Relaxed structures from a DFT study of an ordered monolayer of the sulfonic acid C4H10O3S (R-SO3H → RSO3* + H*, R = butyl, H* on a surface anion) on bare anatase TiO2(101)

They can include metastable forms, forms that only their symmetry keeps from distorting, and reference structures, such as a clean host or a free molecule. Many lattices were held, and may come from another functional. Learned potentials proposed many of the starting structures, and made any amorphous part.

A slab (8 C, 20 H, 38 O, 2 S and 16 Ti atoms), relaxed in rev-vdW-DF2 with the first 12 atoms held:
84
Lattice="1.8875 5.1237 0 -7.5501 0 0 0 0 42" pbc="T T F"
O -3.777 1.525 1
O -0.002 1.525 1
O -5.664 3.627 1.66
O -1.889 3.627 1.66
Ti -3.776 3.12 1.878
Ti -0.001 3.12 1.878
Ti -3.777 0.345 2.408
Ti -0.002 0.345 2.408
O -3.777 5.083 2.402
O -0.002 5.083 2.402
O -3.776 2.171 3.378
O -0.001 2.171 3.378
O -5.664 5.035 4.482
O -1.891 5.035 4.488
Ti -3.778 1.643 5.316
Ti -0.005 1.656 5.316
O -5.666 2.069 5.398
O -1.892 2.072 5.397
O -3.779 3.568 5.99
O -0.004 3.565 5.984
Ti -5.664 3.929 6.076
Ti -1.893 3.924 6.103
O -3.774 0.64 6.894
O -0.014 0.641 6.887
O -5.677 3.568 8.045
O -1.891 3.565 8.059
Ti -3.785 0.24 8.807
Ti -0.013 0.267 8.8
O -5.672 0.657 8.921
O -1.899 0.643 8.957
O -3.785 2.124 9.553
O -0.012 2.125 9.56
Ti -5.668 2.5 9.663
Ti -1.905 2.483 9.735
O -5.647 4.347 10.404
O -1.921 4.346 10.428
O -5.668 2.18 11.618
O -1.91 2.179 11.65
Ti -1.895 4.033 12.33
Ti -5.67 4.086 12.304
O -0.017 4.442 12.439
O -3.778 4.436 12.493
O -0.007 0.758 13.09
O -3.792 0.734 13.198
Ti -5.666 1.182 13.243
Ti -1.896 1.105 13.364
O -5.678 2.998 13.922
O -1.877 2.941 13.967
H -5.376 3.309 14.854
H -2.034 3.397 14.882
O -1.814 0.495 15.187
O -5.785 0.792 15.225
O -4.804 3.842 16.136
O -2.365 4.22 16.057
S -3.697 4.805 16.216
S -1.809 1.025 16.655
O -3.07 1.672 16.942
O -0.612 1.823 16.853
H -0.662 4.046 17.362
H 1.111 4.162 17.371
C 0.185 4.678 17.655
C -5.64 0.379 17.85
H -6.592 0.928 17.9
H -4.799 1.088 17.879
H -2.709 3.808 18.714
H -4.463 3.673 18.767
C -3.631 4.389 18.891
C 0.147 5.045 19.138
H -2.656 0.501 19.358
H -0.888 0.578 19.393
H -0.68 3.148 19.765
H 1.081 3.196 19.768
C 0.183 3.791 20.017
C -3.634 4.935 20.32
H -6.423 0.431 20.481
H -4.659 0.489 20.46
H -2.693 3.18 21.213
H -4.469 3.152 21.259
C -3.588 3.808 21.353
C 0.177 4.126 21.508
H -0.722 4.702 21.782
H 1.055 4.732 21.782
H 0.193 3.215 22.129
H -3.568 4.198 22.383

A slab (8 C, 20 H, 38 O, 2 S and 16 Ti atoms), relaxed in rev-vdW-DF2 with the first 12 atoms held:
84
Lattice="1.8875 5.1237 0 -7.5501 0 0 0 0 42" pbc="T T F"
O -3.777 1.525 1
O -0.002 1.525 1
O -5.664 3.627 1.66
O -1.889 3.627 1.66
Ti -3.776 3.12 1.878
Ti -0.001 3.12 1.878
Ti -3.777 0.345 2.408
Ti -0.002 0.345 2.408
O -3.777 5.083 2.402
O -0.002 5.083 2.402
O -3.776 2.171 3.378
O -0.001 2.171 3.378
O -5.661 5.035 4.476
O -1.889 5.032 4.48
Ti -3.774 1.647 5.333
Ti -0.005 1.658 5.317
O -5.665 2.073 5.387
O -1.889 2.065 5.399
O -3.775 3.563 5.991
O -0.003 3.569 5.971
Ti -5.662 3.929 6.059
Ti -1.89 3.942 6.072
O -3.792 0.625 6.889
O 0.003 0.633 6.883
O -5.682 3.543 8.027
O -1.865 3.55 8.049
Ti -0.021 0.242 8.797
Ti -3.771 0.213 8.854
O -5.673 0.61 8.94
O -1.892 0.637 8.916
O -3.777 2.118 9.486
O -0.006 2.084 9.595
Ti -5.657 2.467 9.625
Ti -1.894 2.504 9.665
O -5.727 4.297 10.382
O -1.883 4.313 10.44
O -5.522 2.147 11.593
O -2.012 2.11 11.606
Ti -5.723 4.057 12.275
Ti -1.937 3.919 12.466
O -0.043 4.315 12.511
O -3.796 4.392 12.452
O -0.025 0.803 12.771
Ti -5.674 1.111 13.148
Ti -1.923 1.134 13.222
O -3.802 0.645 13.334
O -5.706 2.939 13.928
O -2.015 2.836 13.974
H -6.284 3.096 14.721
O -1.182 0.497 15.079
O -6.26 0.565 15.066
H -2.716 3.036 15.467
S 0.043 1.014 15.785
O 0.045 2.468 15.944
O -3.35 3.289 16.22
H -5.504 4.28 17.188
C 0.007 0.228 17.373
O -2.874 1.158 17.402
S -3.174 2.56 17.603
H -1.032 0.393 17.697
H -0.897 3.065 17.857
H -5.506 0.554 18.01
H -1.943 4.465 18.14
C -6.52 0.835 18.329
H -6.555 1.933 18.255
O -4.365 2.875 18.352
C -1.808 3.399 18.375
C -6.746 0.429 19.791
C -1.769 3.156 19.881
H -4.857 4.455 19.871
H 0.349 3.566 20.012
H -0.198 0.761 20.112
H -1.687 2.076 20.097
H -2.712 3.497 20.338
H -0.679 4.977 20.255
H -4.673 0.716 20.416
C -0.584 3.902 20.497
C -5.686 1.019 20.724
H -5.701 2.12 20.714
H -5.842 0.683 21.762
C -0.486 3.717 22.009
H -0.378 2.652 22.272
H 0.382 4.254 22.423
H -1.39 4.097 22.513

A slab (8 C, 20 H, 38 O, 2 S and 16 Ti atoms), relaxed in rev-vdW-DF2 with the first 12 atoms held:
84
Lattice="1.8875 5.1237 0 -7.5501 0 0 0 0 42" pbc="T T F"
O -3.777 1.525 1
O -0.002 1.525 1
O -5.664 3.627 1.66
O -1.889 3.627 1.66
Ti -3.776 3.12 1.878
Ti -0.001 3.12 1.878
Ti -3.777 0.345 2.408
Ti -0.002 0.345 2.408
O -3.777 5.083 2.402
O -0.002 5.083 2.402
O -3.776 2.171 3.378
O -0.001 2.171 3.378
O -5.666 5.034 4.484
O -1.89 5.035 4.48
Ti -0.003 1.642 5.317
Ti -3.78 1.652 5.316
O -5.667 2.07 5.395
O -1.89 2.068 5.395
O -3.779 3.565 5.981
O -0.004 3.566 5.989
Ti -5.668 3.923 6.095
Ti -1.889 3.926 6.075
O -3.784 0.637 6.886
O 0.001 0.636 6.89
O -1.899 3.562 8.043
O -5.663 3.56 8.056
Ti -0.004 0.23 8.806
Ti -3.783 0.256 8.8
O -5.669 0.64 8.947
O -1.891 0.647 8.922
O -0.005 2.119 9.546
O -3.781 2.115 9.561
Ti -5.674 2.474 9.726
Ti -1.888 2.489 9.662
O -5.679 4.338 10.425
O -1.875 4.338 10.403
O -5.687 2.168 11.645
O -1.881 2.172 11.615
Ti -5.662 4.013 12.327
Ti -1.887 4.07 12.303
O -3.785 4.42 12.448
O 0.005 4.426 12.474
O -3.778 0.753 13.062
O -0.009 0.718 13.199
Ti -1.882 1.161 13.237
Ti -5.663 1.088 13.361
O -1.879 2.98 13.929
O -5.652 2.927 13.966
H -1.583 3.274 14.862
H -5.787 3.385 14.881
O -5.555 0.487 15.183
O -2.037 0.722 15.184
O 1.451 4.238 16.055
O -0.973 3.787 16.188
S 0.104 4.785 16.221
S -5.521 1.023 16.649
O -4.319 1.819 16.82
O -6.771 1.679 16.959
H -4.346 4.028 17.319
H -2.582 4.173 17.387
H -1.151 1.352 17.617
C -3.522 4.674 17.645
C -1.806 0.488 17.796
H -2.835 0.844 17.935
H 1.456 4.132 18.558
H -0.824 3.124 18.834
C 0.613 4.731 18.93
C -3.618 5.03 19.128
H -6.381 0.552 19.297
H -4.628 0.503 19.438
C -0.415 3.818 19.587
H -0.869 0.29 19.698
H -4.663 3.236 19.723
H -2.918 3.076 19.769
H -1.249 4.44 19.941
C -3.741 3.774 19.997
H -6.581 2.372 20.47
C 0.147 3.038 20.774
H -0.633 2.417 21.246
H 0.541 3.72 21.547
C -3.751 4.104 21.489
H -4.571 4.8 21.735
H -2.807 4.585 21.797
H -3.882 3.2 22.104

A slab (8 C, 20 H, 54 O, 2 S and 24 Ti atoms), relaxed in rev-vdW-DF2 with the first 18 atoms held:
108
Lattice="-9.4376 5.1237 0 -1.8875 -5.1237 0 0 0 42" pbc="T T F"
O -1.889 -3.598 1
O -7.552 1.525 1
O -3.777 1.525 1
O -7.552 -1.496 1.66
O -3.777 -1.496 1.66
O -9.44 3.627 1.66
Ti -5.664 -2.004 1.878
Ti -1.889 -2.004 1.878
Ti -7.551 3.12 1.878
Ti -1.89 -4.779 2.408
O -9.439 -0.04 2.402
O -5.664 -0.04 2.402
O -1.889 -0.04 2.402
Ti -7.552 0.345 2.408
Ti -3.777 0.345 2.408
O -5.664 -2.953 3.378
O -1.889 -2.953 3.378
O -7.552 2.171 3.378
O -7.551 -0.088 4.474
O -3.776 -0.091 4.485
O -9.444 5.033 4.485
Ti -1.891 -3.472 5.324
Ti -7.554 1.652 5.324
Ti -3.777 1.653 5.325
O -3.777 -3.051 5.393
O -9.444 2.07 5.397
O -5.663 2.068 5.393
O -5.662 -1.557 5.984
O -1.89 -1.56 5.991
O -7.556 3.567 5.977
Ti -7.554 -1.189 6.065
Ti -3.777 -1.189 6.075
Ti -9.441 3.934 6.076
O -1.897 -4.491 6.892
O -7.559 0.634 6.882
O -3.765 0.63 6.892
O -7.56 -1.577 8.016
O -3.772 -1.574 8.06
O -9.439 3.556 8.06
Ti -1.891 -4.886 8.821
Ti -7.556 0.226 8.825
Ti -3.776 0.236 8.823
O -9.447 0.646 8.93
O -5.665 0.62 8.913
O -1.887 0.628 8.954
O -5.656 -3.014 9.524
O -1.896 -3.01 9.558
O -7.559 2.099 9.566
Ti -5.667 2.485 9.633
Ti -3.776 -2.631 9.675
Ti -9.44 2.487 9.676
O -7.576 -0.827 10.376
O -3.772 -0.802 10.437
O -9.432 4.335 10.435
O -5.597 2.117 11.55
O -9.512 2.166 11.632
O -3.785 -2.986 11.665
Ti -7.528 -1.187 12.348
Ti -9.447 4.031 12.349
Ti -3.829 -1.074 12.363
O -5.664 -0.8 12.45
O -9.449 -0.75 12.463
O -1.892 -0.679 12.46
O -7.548 0.782 12.797
Ti -3.764 -4.01 13.247
O -3.82 0.699 13.218
Ti -9.361 1.083 13.202
Ti -5.703 1.21 13.236
O -1.866 -4.453 13.271
O -5.706 2.898 13.892
O -3.721 -2.189 13.997
O -9.462 2.892 13.97
H -3.52 -1.888 14.933
H -9.58 3.284 14.894
O -6.3 0.449 15.074
O -8.794 0.481 15.089
O -1.992 0.569 15.201
S -7.535 0.339 15.92
O -0.472 -1.035 16.262
S -1.791 -0.39 16.333
H -7.556 2.652 16.346
O -2.917 -1.329 16.431
O -7.549 -0.859 16.719
C -7.517 1.76 16.991
H -5.321 -3.206 17.143
H -9.62 1.722 17.477
H -6.522 1.739 17.466
H -2.872 -3.732 17.58
C -1.785 0.659 17.774
C -3.126 1.341 18.033
C -8.653 1.703 18.01
H -3.9 0.572 18.207
H -8.582 3.821 18.423
H -1.483 0.008 18.611
H -8.602 0.749 18.563
H -6.695 -1.674 18.793
H -4.197 -2.041 19.011
C -8.588 2.876 18.992
C -4.915 -2.849 19.245
H -1.289 -2.228 19.431
H -7.635 2.838 19.549
C -6.267 -2.248 19.628
H -5.097 2.081 19.898
C -9.764 2.853 19.969
H -4.495 -3.406 20.103
H -6.175 -1.578 20.497
H -9.766 1.927 20.568
H -9.729 3.703 20.669

A slab (8 C, 20 H, 54 O, 2 S and 24 Ti atoms), relaxed in rev-vdW-DF2 with the first 18 atoms held:
108
Lattice="-5.6626 -5.1237 0 5.6626 -5.1237 0 0 0 42" pbc="T T F"
O -0.002 -8.722 1
O -1.889 -3.598 1
O 1.886 -3.598 1
O -1.889 -6.62 1.66
O 1.886 -6.62 1.66
O -0.002 -1.496 1.66
Ti -0.001 -7.128 1.878
Ti -1.889 -2.004 1.878
Ti 1.886 -2.004 1.878
Ti -0.002 -9.903 2.408
O -3.777 -5.164 2.402
O -0.002 -5.164 2.402
O 3.773 -5.164 2.402
Ti -1.89 -4.779 2.408
Ti 1.885 -4.779 2.408
O -0.001 -8.077 3.378
O -1.889 -2.953 3.378
O 1.886 -2.953 3.378
O -1.89 -5.213 4.482
O 1.885 -5.213 4.479
O -0.003 -0.088 4.481
Ti -0.004 -8.596 5.317
Ti -1.893 -3.478 5.329
Ti 1.888 -3.466 5.321
O -1.889 -8.176 5.397
O 1.882 -8.175 5.394
O -0.003 -3.053 5.396
O -3.776 -6.682 5.984
O -0.003 -6.68 5.985
O 3.77 -6.68 5.985
Ti -1.889 -6.308 6.081
Ti 1.883 -6.313 6.066
Ti -0.005 -1.199 6.076
O -0.001 -9.612 6.889
O -1.896 -4.489 6.891
O 1.886 -4.49 6.884
O -1.887 -6.691 8.045
O 1.883 -6.69 8.048
O -0.005 -1.57 8.039
Ti -0.01 -10.007 8.799
Ti -1.896 -4.896 8.849
Ti 1.894 -4.873 8.812
O -3.786 -4.479 8.937
O -0.002 -4.496 8.929
O 3.778 -4.482 8.927
O -1.889 -3.012 9.545
O 1.884 -3.007 9.523
O -0.005 -8.136 9.579
Ti -1.888 -7.734 9.675
Ti 1.881 -7.749 9.653
Ti -0.003 -2.657 9.663
O -1.894 -5.92 10.424
O 1.891 -5.903 10.422
O -0.012 -0.823 10.396
O -1.969 -8.103 11.6
O 1.938 -8.072 11.608
O 0.02 -3.002 11.631
Ti 1.923 -6.187 12.339
Ti -0.029 -1.105 12.285
Ti -1.912 -6.263 12.444
O 3.777 -5.893 12.481
O -3.793 -5.847 12.465
O -0.003 -5.82 12.451
O -0.023 -9.458 12.83
O -1.925 -4.399 13.217
Ti -3.817 -3.987 13.168
Ti 3.802 -3.89 13.25
O 1.925 -4.438 13.27
Ti -0.021 -4.037 13.267
O -1.901 -7.322 13.946
O 1.859 -7.331 13.945
O 0.003 -2.205 13.951
H 1.738 -6.901 14.869
H -0.028 -1.925 14.913
O -4.378 -4.599 15.076
O -0.055 -4.607 15.181
O 4.466 -4.455 15.207
S 0.064 -9.955 15.913
O 1.585 -6.145 16.173
H 2.129 -3.373 16.355
O 0.006 -1.093 16.377
S 0.565 -5.117 16.466
H -0.06 -7.893 17.022
H -3.306 -3.385 17.03
C 1.435 -3.719 17.141
C 0.262 -8.901 17.33
H 0.668 -2.948 17.296
O -0.465 -5.539 17.393
C -3.953 -3.787 17.825
H -3.615 -4.82 18.019
H -0.45 -9.295 18.073
H -2.208 -7.428 18.318
H 2.945 -4.805 18.25
C 2.163 -4.048 18.442
H -1.806 -2.177 18.584
H 1.379 -7.081 18.928
C 2.778 -2.782 19.049
C 1.877 -8.054 19.084
H 1.453 -4.496 19.159
H 1.971 -2.048 19.236
C -2.307 -2.711 19.41
H -1.783 -3.671 19.547
H 1.365 -8.536 19.936
H -1.335 -8.929 20.204
H -2.182 -2.115 20.328
C -2.138 -8.186 20.352
H -1.673 -7.272 20.751
H 2.846 -3.464 21.121

A slab (8 C, 20 H, 54 O, 2 S and 24 Ti atoms), relaxed in rev-vdW-DF2 with the first 18 atoms held:
108
Lattice="-9.4376 5.1237 0 -1.8875 -5.1237 0 0 0 42" pbc="T T F"
O -1.889 -3.598 1
O -7.552 1.525 1
O -3.777 1.525 1
O -7.552 -1.496 1.66
O -3.777 -1.496 1.66
O -9.44 3.627 1.66
Ti -5.664 -2.004 1.878
Ti -1.889 -2.004 1.878
Ti -7.551 3.12 1.878
Ti -1.89 -4.779 2.408
O -9.439 -0.04 2.402
O -5.664 -0.04 2.402
O -1.889 -0.04 2.402
Ti -7.552 0.345 2.408
Ti -3.777 0.345 2.408
O -5.664 -2.953 3.378
O -1.889 -2.953 3.378
O -7.552 2.171 3.378
O -7.553 -0.094 4.484
O -3.778 -0.091 4.488
O -9.44 5.037 4.468
Ti -1.898 -3.448 5.323
Ti -7.55 1.645 5.323
Ti -3.779 1.633 5.327
O -3.781 -3.056 5.402
O -9.439 2.071 5.387
O -5.667 2.065 5.399
O -5.668 -1.558 5.985
O -1.892 -1.559 5.979
O -7.551 3.564 5.982
Ti -9.434 3.943 6.026
Ti -7.549 -1.197 6.077
Ti -3.79 -1.193 6.105
O -1.893 -4.492 6.877
O -7.549 0.624 6.892
O -3.786 0.631 6.901
O -9.441 3.555 8.007
O -7.543 -1.586 8.06
O -3.787 -1.58 8.05
Ti -1.911 -4.856 8.808
Ti -7.547 0.209 8.817
Ti -3.781 0.199 8.848
O -9.439 0.621 8.912
O -1.899 0.618 8.939
O -5.669 0.621 8.95
O -1.89 -3.02 9.516
O -7.552 2.105 9.522
Ti -9.428 2.497 9.541
O -5.675 -3.032 9.594
Ti -3.794 -2.645 9.727
Ti -5.667 2.466 9.695
O -7.552 -0.815 10.435
O -3.803 -0.827 10.432
O -9.445 4.302 10.395
O -9.421 2.105 11.527
O -3.73 -3.029 11.613
O -5.737 2.121 11.664
Ti -9.503 4.047 12.317
Ti -7.565 -1.151 12.352
Ti -3.772 -1.189 12.433
O -1.896 -0.793 12.435
O -9.451 -0.749 12.417
O -5.687 -0.731 12.455
Ti -9.442 1.138 13.015
O -1.875 -4.461 13.17
O -3.777 0.709 13.163
O -7.603 0.645 13.285
Ti -5.667 1.06 13.31
Ti -3.82 -3.942 13.356
O -9.452 2.821 13.922
O -3.837 -2.23 13.956
O -5.667 2.892 13.99
H -9.503 3.287 14.847
H -7.323 -1.853 14.917
O -5.612 0.436 15.162
O -1.796 0.378 15.16
O -9.388 4.162 16.063
O -1.742 -3.634 16.214
S -0.692 0.307 16.217
H -8.013 1.415 16.161
O -7.018 -1.234 16.27
S -6.191 -0.031 16.495
C -7.298 1.283 16.99
H -6.671 2.187 17.068
H -3.181 1.599 17.284
O -5.144 -0.181 17.473
H -2.255 -0.691 17.625
C -1.608 0.195 17.741
H -9.616 2.344 17.94
H -3.642 -2.785 18.037
C -4.299 -3.671 18.059
H -8.621 0.039 18.159
C -8.011 0.949 18.301
H -0.84 -0.019 18.505
C -8.911 2.104 18.751
H -8.29 3.007 18.909
H -4.843 2.509 18.969
H -7.262 0.722 19.08
C -3.081 1.323 19.432
H -3.633 0.369 19.471
C -5.93 -2.649 19.725
H -5.414 -1.676 19.694
H -10.305 0.872 19.889
C -9.679 1.77 20.029
H -4.188 -3.849 20.215
H -10.345 2.596 20.326
H -4.509 2.361 20.716
H -8.997 1.568 20.871

A slab (4 C, 10 H, 35 O, 1 S and 16 Ti atoms), relaxed in rev-vdW-DF2 with the first 12 atoms held:
66
Lattice="1.8875 5.1237 0 -7.5501 0 0 0 0 42" pbc="T T F"
O -3.777 1.525 1
O -0.002 1.525 1
O -5.664 3.627 1.66
O -1.889 3.627 1.66
Ti -3.776 3.12 1.878
Ti -0.001 3.12 1.878
Ti -3.777 0.345 2.408
Ti -0.002 0.345 2.408
O -3.777 5.083 2.402
O -0.002 5.083 2.402
O -3.776 2.171 3.378
O -0.001 2.171 3.378
O -5.665 5.032 4.484
O -1.889 5.036 4.478
Ti 0.001 1.648 5.334
Ti -3.783 1.663 5.314
O -5.665 2.068 5.401
O -1.891 2.074 5.39
O -3.78 3.569 5.975
O -0.002 3.565 5.993
Ti -5.667 3.945 6.079
Ti -1.888 3.93 6.058
O -3.772 0.636 6.884
O -0.009 0.629 6.893
O -1.914 3.551 8.03
O -5.653 3.553 8.055
Ti -3.796 0.256 8.79
Ti 0.004 0.211 8.861
O -5.667 0.634 8.931
O -1.896 0.622 8.933
O -0.006 2.118 9.51
O -3.784 2.097 9.578
Ti -1.884 2.473 9.62
Ti -5.673 2.508 9.684
O -5.651 4.316 10.446
O -1.894 4.309 10.387
O -5.771 2.11 11.612
O -1.822 2.149 11.599
Ti -1.909 4.059 12.263
Ti -5.654 3.921 12.483
O -3.776 4.291 12.508
O 0.011 4.409 12.463
O -3.787 0.802 12.804
Ti -1.916 1.1 13.153
O 0 0.651 13.339
Ti -5.692 1.156 13.252
O -5.714 2.843 13.979
O -1.763 2.928 13.952
H -1.205 3.201 14.707
O -5 0.424 15.08
O -2.514 0.526 15.074
H -3.827 2.935 15.593
S -3.766 0.629 15.92
C -3.84 2.308 16.5
H -5.983 2.272 16.799
H -5.287 4.646 16.777
O -1.828 4.816 17.014
H -2.902 2.472 17.053
C -5.078 2.577 17.354
C -5.175 4.065 17.71
H 0.248 4.064 18.208
H -4.224 4.392 18.165
H -5.035 1.966 18.273
C 1.211 4.356 18.654
H -0.736 0.307 18.889
H 1.328 3.813 19.606

A slab (4 C, 10 H, 35 O, 1 S and 16 Ti atoms), relaxed in rev-vdW-DF2 with the first 12 atoms held:
66
Lattice="1.8875 5.1237 0 -7.5501 0 0 0 0 42" pbc="T T F"
O -3.777 1.525 1
O -0.002 1.525 1
O -5.664 3.627 1.66
O -1.889 3.627 1.66
Ti -3.776 3.12 1.878
Ti -0.001 3.12 1.878
Ti -3.777 0.345 2.408
Ti -0.002 0.345 2.408
O -3.777 5.083 2.402
O -0.002 5.083 2.402
O -3.776 2.171 3.378
O -0.001 2.171 3.378
O -5.666 5.033 4.481
O -1.886 5.037 4.478
Ti 0 1.65 5.334
Ti -3.782 1.662 5.319
O -5.666 2.067 5.401
O -1.892 2.075 5.39
O -3.78 3.571 5.972
O -0.002 3.564 5.993
Ti -5.667 3.945 6.074
Ti -1.889 3.933 6.06
O -3.774 0.636 6.887
O -0.018 0.627 6.889
O -1.916 3.547 8.03
O -5.642 3.552 8.051
Ti -3.802 0.25 8.802
Ti 0 0.214 8.858
O -5.672 0.64 8.921
O -1.902 0.614 8.943
O -0.007 2.124 9.482
O -3.787 2.086 9.603
Ti -1.884 2.473 9.621
Ti -5.675 2.512 9.672
O -5.656 4.315 10.441
O -1.951 4.3 10.389
O -5.811 2.111 11.612
O -1.75 2.145 11.592
Ti -1.966 4.059 12.28
Ti -5.701 3.919 12.484
O -3.817 4.318 12.501
O -0.024 4.381 12.461
O -3.813 0.797 12.791
Ti -1.891 1.094 13.126
Ti -5.691 1.171 13.24
O -0.023 0.66 13.343
O -1.977 2.914 13.947
O -5.7 2.845 13.976
H -2.576 3.075 14.714
O -2.473 0.454 15.011
O -4.949 0.454 15.17
S -3.666 0.828 15.849
O -3.606 2.225 16.259
H 0.184 3.884 16.704
H -1.133 1.21 17.078
H -2.288 4.001 17.059
H -4.999 4.581 17.207
C -1.648 4.869 17.278
C -0.203 4.453 17.567
C -1.131 0.475 17.9
H -3.988 0.323 18.101
C -5.366 5.096 18.109
H -6.569 0.808 18.325
H -0.245 3.746 18.417
H -1.491 1.007 18.8
H -5.309 4.383 18.95

A slab (4 C, 10 H, 35 O, 1 S and 16 Ti atoms), relaxed in rev-vdW-DF2 with the first 12 atoms held:
66
Lattice="1.8875 5.1237 0 -7.5501 0 0 0 0 42" pbc="T T F"
O -3.777 1.525 1
O -0.002 1.525 1
O -5.664 3.627 1.66
O -1.889 3.627 1.66
Ti -3.776 3.12 1.878
Ti -0.001 3.12 1.878
Ti -3.777 0.345 2.408
Ti -0.002 0.345 2.408
O -3.777 5.083 2.402
O -0.002 5.083 2.402
O -3.776 2.171 3.378
O -0.001 2.171 3.378
O -5.665 5.034 4.479
O -1.886 5.037 4.477
Ti -3.78 1.663 5.317
Ti 0.001 1.652 5.334
O -5.665 2.067 5.4
O -1.891 2.076 5.386
O -3.779 3.571 5.972
O -0.001 3.564 5.991
Ti -5.668 3.947 6.071
Ti -1.89 3.933 6.058
O -3.771 0.636 6.884
O -0.018 0.627 6.887
O -1.911 3.546 8.027
O -5.642 3.552 8.046
Ti -3.796 0.248 8.798
Ti 0.004 0.215 8.857
O -5.669 0.639 8.914
O -1.9 0.613 8.942
O -0.005 2.121 9.48
O -3.783 2.086 9.599
Ti -1.885 2.474 9.62
Ti -5.673 2.51 9.661
O -5.655 4.31 10.437
O -1.949 4.302 10.384
O -5.804 2.099 11.602
O -1.747 2.147 11.589
Ti -1.958 4.068 12.28
Ti -5.707 3.912 12.481
O -3.815 4.31 12.506
O -0.02 4.396 12.453
O -3.806 0.802 12.813
Ti -1.883 1.111 13.131
Ti -5.698 1.161 13.225
O -0.024 0.649 13.346
O -1.935 2.943 13.932
O -5.745 2.829 13.963
H -2.57 3.102 14.679
O -2.45 0.557 15.067
O -4.924 0.415 15.195
S -3.689 0.991 15.808
O -3.746 2.441 15.954
H 0.139 3.628 16.024
H -0.603 1.352 16.724
H -6.426 1.558 17.012
H -2.18 3.391 17.059
C -0.004 3.417 17.094
C 0.133 1.913 17.324
C -3.501 0.307 17.451
C -1.368 3.928 17.569
H 0.802 3.957 17.626
H -2.669 0.9 17.867
H -4.431 0.611 17.958
H -0.013 1.646 18.386
H -1.479 3.692 18.646
